Relaxed structures: HfFeBC

Biaxial strain was applied to HfFeBC in the (001) plane. Positive strain is tensile. Indices refer to the conventional cell of the ordered crystal (P4/nmm). The atoms and the rest of the lattice relaxed, so that the only stress is the imposed one.

HfFeBC (P4/nmm), +1.5% biaxial strain in the (001) plane, spin-polarized, not the ground state, relaxed in PBEsol (VASP):
{"group": "P4/nmm", "origin": 2, "cell": {"a": 3.338, "c": 7.555}, "sites": [["B", "2c", 0.25, 0.25, 0.1654], ["C", "2c", 0.25, 0.25, 0.3692], ["Fe", "2a", 0.25, 0.75, 0], ["Hf", "2c", 0.25, 0.25, 0.6572]]}

HfFeBC (P4/nmm), +3% biaxial strain in the (001) plane, spin-polarized, not the ground state, relaxed in PBEsol (VASP):
{"group": "P4/nmm", "origin": 2, "cell": {"a": 3.388, "c": 7.49}, "sites": [["B", "2c", 0.25, 0.25, 0.1636], ["C", "2c", 0.25, 0.25, 0.3688], ["Fe", "2a", 0.25, 0.75, 0], ["Hf", "2c", 0.25, 0.25, 0.6575]]}

HfFeBC (P4/nmm), +4.5% biaxial strain in the (001) plane, spin-polarized, not the ground state, relaxed in PBEsol (VASP):
{"group": "P4/nmm", "origin": 2, "cell": {"a": 3.437, "c": 7.421}, "sites": [["B", "2c", 0.25, 0.25, 0.1614], ["C", "2c", 0.25, 0.25, 0.3683], ["Fe", "2a", 0.25, 0.75, 0], ["Hf", "2c", 0.25, 0.25, 0.6579]]}

HfFeBC (P4/nmm), +4.5% biaxial strain in the (001) plane, other dimensions held, spin-polarized, not the ground state, relaxed in PBEsol (VASP):
{"group": "P4/nmm", "origin": 2, "cell": {"a": 3.437, "c": 7.616}, "sites": [["B", "2c", 0.25, 0.25, 0.1639], ["C", "2c", 0.25, 0.25, 0.3677], ["Fe", "2a", 0.25, 0.75, 0], ["Hf", "2c", 0.25, 0.25, 0.6543]]}
